Relaxed crystal structures

K2MgCoF6 (P4/mmm), relaxed in r2SCAN+U:
{"group": "P4/mmm", "cell": {"a": 4.026, "c": 8.046}, "sites": [["K", "2g", 0, 0, 0.2496], ["Mg", "1c", 0.5, 0.5, 0], ["Co", "1d", 0.5, 0.5, 0.5], ["F", "2e", 0, 0.5, 0.5], ["F", "2f", 0, 0.5, 0], ["F", "2h", 0.5, 0.5, 0.2454]]}

K2NiCoF6 (P4/mmm), relaxed in r2SCAN+U:
{"group": "P4/mmm", "cell": {"a": 4.035, "c": 8.075}, "sites": [["K", "2g", 0, 0, 0.2472], ["Ni", "1c", 0.5, 0.5, 0], ["Co", "1d", 0.5, 0.5, 0.5], ["F", "2e", 0, 0.5, 0.5], ["F", "2f", 0, 0.5, 0], ["F", "2h", 0.5, 0.5, 0.2469]]}

Tl2CoPdF6 (P4/mmm), relaxed in r2SCANh:
{"group": "P4/mmm", "cell": {"a": 4.232, "c": 8.374}, "sites": [["Tl", "2g", 0, 0, 0.2553], ["Pd", "1c", 0.5, 0.5, 0], ["Co", "1d", 0.5, 0.5, 0.5], ["F", "2e", 0, 0.5, 0.5], ["F", "2f", 0, 0.5, 0], ["F", "2h", 0.5, 0.5, 0.2628]]}

Tl2CoPdF6 (P4/mmm), relaxed in r2SCAN+U:
{"group": "P4/mmm", "cell": {"a": 5.916, "c": 4.282}, "sites": [["Tl", "2e", 0, 0.5, 0.5], ["Pd", "1a", 0, 0, 0], ["Co", "1c", 0.5, 0.5, 0], ["F", "4j", 0.2607, 0.2607, 0], ["F", "1b", 0, 0, 0.5], ["F", "1d", 0.5, 0.5, 0.5]]}
